Relaxed structures: CsNaMgO2

Films of CsNaMgO2 were cut with (001) or (110) faces. Each has the bulk's composition, and bare surfaces. Indices refer to the conventional cell of the ordered crystal (C2/c). The in-plane lattice was held at the bulk's, and all atoms relaxed.

CsNaMgO2 (C2/c), relaxed in PBEsol (Quantum ESPRESSO):
{"group": "C2/c", "cell": {"a": 6.595, "b": 10.398, "c": 5.584, "beta": 119.43}, "sites": [["Cs", "4e", 0, 0.123, 0.75], ["Mg", "4e", 0, 0.492, 0.75], ["Na", "4e", 0, 0.2348, 0.25], ["O", "8f", 0.1684, 0.3968, 0.5899]]}

CsNaMgO2 (C2/c), relaxed in LDA (SIESTA):
{"group": "C2/c", "cell": {"a": 6.481, "b": 10.215, "c": 5.534, "beta": 119.47}, "sites": [["Cs", "4e", 0, 0.1255, 0.75], ["Mg", "4e", 0, 0.4919, 0.75], ["Na", "4e", 0, 0.2339, 0.25], ["O", "8f", 0.169, 0.3948, 0.5894]]}

The (001) surface of CsNaMgO2 (C2/c), 9.7 Å film, relaxed in HSE06 (VASP):
20
Lattice="6.1841 -0.0086 0 -2.651 5.5871 0 0 0 21.8707" pbc="T T F"
Cs 1.212 0.114 6.459
O 0.103 3.081 6.769
Na 4.461 1.962 7.286
Mg 1.666 3.727 7.524
O 2.159 5.488 8.083
O 2.841 2.773 8.762
Na 3.016 0.399 9.577
Mg 3.005 4.59 9.675
Cs -0.103 2.397 9.816
O -1.553 5.195 10.607
O 1.844 5.037 11.264
Cs 3.045 2.249 12.055
Mg 6.121 0.047 12.195
Na -0.074 4.246 12.294
O 0.102 1.872 13.109
O -1.868 4.745 13.788
Mg 1.276 0.918 14.346
Na 4.665 2.675 14.585
O 2.839 1.565 15.102
Cs 1.731 4.532 15.411

The (001) surface of CsNaMgO2 (C2/c), 9.7 Å film, relaxed in PBEsol (Quantum ESPRESSO):
20
Lattice="6.1532 0.0047 0 -2.6257 5.5648 0 0 0 21.8707" pbc="T T F"
Cs 1.184 0.155 6.541
O -0.032 3.264 6.845
Na 4.381 2.012 7.289
Mg 1.616 3.784 7.524
O 2.207 5.525 8.082
O 2.742 2.759 8.764
Na 2.984 0.407 9.578
Mg 2.999 4.575 9.678
Cs -0.103 2.375 9.814
O -1.522 5.139 10.616
O 1.834 5.064 11.255
Cs 3.041 2.263 12.057
Mg 6.092 0.068 12.193
Na -0.047 4.231 12.292
O 0.195 1.879 13.106
O -1.895 4.678 13.788
Mg 1.322 0.854 14.346
Na 4.71 2.631 14.582
O 2.97 1.374 15.026
Cs 1.754 4.483 15.33

The (001) surface of CsNaMgO2 (C2/c), 9.7 Å film, relaxed in r2SCAN (VASP):
20
Lattice="6.1685 -0.0212 0 -2.6557 5.5676 0 0 0 21.8707" pbc="T T F"
Cs 1.246 0.14 6.505
O 0.114 3.06 6.771
Na 4.45 1.956 7.281
Mg 1.677 3.72 7.514
O 2.137 5.478 8.104
O 2.85 2.761 8.75
Na 3.021 0.405 9.581
Mg 2.993 4.567 9.678
Cs -0.111 2.413 9.813
O -1.553 5.187 10.611
O 1.823 4.999 11.26
Cs 3.036 2.206 12.057
Mg 6.101 0.03 12.193
Na -0.096 4.214 12.29
O 0.075 1.858 13.121
O -1.867 4.709 13.766
Mg 1.249 0.899 14.357
Na 4.644 2.642 14.59
O 2.811 1.559 15.1
Cs 1.679 4.479 15.366

The (001) surface of CsNaMgO2 (C2/c), 9.7 Å film, relaxed in LDA (SIESTA):
20
Lattice="6.0509 0.005 0 -2.5817 5.4725 0 0 0 21.8707" pbc="T T F"
Cs 1.187 0.206 6.718
O -0.072 3.194 6.902
Na 4.282 1.967 7.32
Mg 1.581 3.718 7.536
O 2.156 5.444 8.124
O 2.688 2.681 8.777
Na 2.946 0.417 9.607
Mg 2.944 4.478 9.696
Cs -0.123 2.353 9.812
O -1.479 5.054 10.611
O 1.787 4.98 11.26
Cs 3.012 2.209 12.059
Mg 5.996 0.088 12.175
Na -0.057 4.144 12.264
O 0.201 1.88 13.094
O -1.849 4.59 13.746
Mg 1.308 0.843 14.335
Na 4.658 2.6 14.551
O 2.962 1.368 14.969
Cs 1.702 4.355 15.153

The (110) surface of CsNaMgO2 (C2/c), 10.0 Å film, relaxed in HSE06 (VASP):
20
Lattice="5.5923 0.0041 0 -1.613 5.97 0 0 0 21.8006" pbc="T T F"
Cs 3.969 0.445 5.913
O 2.658 4.013 7.062
Na 1.332 2.187 7.296
O 1.549 0.026 7.9
Mg 4.182 4.51 8.243
Mg 1.352 4.683 8.443
O 0.02 3.228 8.828
Na 0.221 1.006 9.744
O 2.837 5.137 9.682
Cs 3.048 2.101 10.204
Cs 0.192 4.268 11.597
O 0.403 1.232 12.119
Na 3.018 5.363 12.056
O 3.22 3.142 12.972
Mg 1.887 1.686 13.358
Mg 4.65 1.863 13.558
O 3.304 0.373 13.901
Na 1.908 4.183 14.504
O 0.581 2.356 14.738
Cs -0.73 5.925 15.888

The (110) surface of CsNaMgO2 (C2/c), 10.0 Å film, relaxed in PBEsol (Quantum ESPRESSO):
20
Lattice="5.5858 -0.0023 0 -1.6179 5.9367 0 0 0 21.8006" pbc="T T F"
Cs 3.757 0.342 5.869
O 2.623 4 7.068
Na 1.261 2.181 7.27
O 1.562 0.034 7.892
Mg 4.165 4.488 8.234
Mg 1.344 4.66 8.487
O 0 3.211 8.862
O 2.84 5.092 9.706
Na 0.232 1.005 9.753
Cs 3.056 2.111 10.195
Cs 0.173 4.217 11.605
Na 2.996 5.323 12.048
O 0.388 1.236 12.095
O 3.228 3.117 12.938
Mg 1.884 1.668 13.314
Mg 4.649 1.837 13.567
O 3.284 0.358 13.909
Na 1.967 4.147 14.531
O 0.606 2.328 14.733
Cs 1.09 0.049 15.932

The (110) surface of CsNaMgO2 (C2/c), 10.0 Å film, relaxed in r2SCAN (VASP):
20
Lattice="5.572 0.0127 0 -1.598 5.958 0 0 0 21.8006" pbc="T T F"
Cs 4.148 0.657 6.131
O 2.693 3.974 7.084
Na 1.389 2.162 7.307
O 1.548 0.018 7.955
Mg 4.195 4.478 8.263
Mg 1.374 4.652 8.431
O 0.051 3.181 8.813
O 2.847 5.125 9.685
Na 0.229 0.997 9.75
Cs 3.035 2.069 10.227
Cs 0.202 4.295 11.573
O 0.391 1.239 12.116
Na 3.008 5.367 12.051
O 3.186 3.183 12.988
Mg 1.863 1.712 13.37
Mg 4.614 1.898 13.538
O 3.288 0.388 13.846
Na 1.849 4.202 14.494
O 0.545 2.39 14.716
Cs -0.91 5.708 15.67

The (110) surface of CsNaMgO2 (C2/c), 10.0 Å film, relaxed in LDA (SIESTA):
20
Lattice="5.5316 0.0027 0 -1.5969 5.8364 0 0 0 21.8006" pbc="T T F"
Cs 4.002 0.681 6.321
O 2.629 3.9 7.128
Na 1.301 2.145 7.314
O 1.544 0.053 7.999
Mg 4.141 4.388 8.284
Mg 1.343 4.558 8.512
O 0.012 3.101 8.873
O 2.819 5.026 9.731
Na 0.251 0.984 9.783
Cs 3.031 2.041 10.226
Cs 0.171 4.184 11.575
Na 2.952 5.242 12.018
O 0.384 1.2 12.07
O 3.191 3.125 12.928
Mg 1.86 1.667 13.289
Mg 4.593 1.84 13.516
O 3.256 0.336 13.802
Na 1.902 4.08 14.486
O 0.574 2.326 14.673
Cs -0.8 5.544 15.48
